Relaxed crystal structures

Tm3N2S (P-3m1), relaxed in r2SCAN:
{"group": "P-3m1", "cell": {"a": 3.484, "c": 8.886}, "sites": [["Tm", "1a", 0, 0, 0], ["Tm", "2d", "1/3", "2/3", 0.2939], ["N", "2d", "1/3", "2/3", 0.8412], ["S", "1b", 0, 0, 0.5]]}

HfNi4Pd (F-43m), relaxed in r2SCAN:
{"group": "F-43m", "cell": {"a": 6.709}, "sites": [["Hf", "4a", 0, 0, 0], ["Ni", "16e", 0.6243, 0.6243, 0.6243], ["Pd", "4c", 0.25, 0.25, 0.25]]}

NbPt6Ga (Fm-3m), relaxed in r2SCAN:
{"group": "Fm-3m", "cell": {"a": 7.886}, "sites": [["Nb", "4a", 0, 0, 0], ["Ga", "4b", 0.5, 0.5, 0.5], ["Pt", "24d", 0, 0.25, 0.25]]}

ZrPt6Ga (P4/mmm), relaxed in r2SCAN:
{"group": "P4/mmm", "cell": {"a": 3.982, "c": 7.879}, "sites": [["Zr", "1a", 0, 0, 0], ["Pt", "1c", 0.5, 0.5, 0], ["Pt", "1d", 0.5, 0.5, 0.5], ["Pt", "4i", 0, 0.5, 0.2541], ["Ga", "1b", 0, 0, 0.5]]}

Ca7Pd2Au2 (Imm2), relaxed in r2SCAN:
{"group": "Imm2", "cell": {"a": 4.178, "b": 15.376, "c": 9.5}, "sites": [["Ca", "2a", 0, 0, 0], ["Ca", "4d", 0, 0.1157, 0.4067], ["Ca", "4d", 0, 0.3149, 0.617], ["Ca", "4d", 0, 0.3632, 0.2397], ["Pd", "4d", 0, 0.237, 0.9169], ["Au", "2a", 0, 0, 0.6709], ["Au", "2b", 0, 0.5, 0.7343]]}
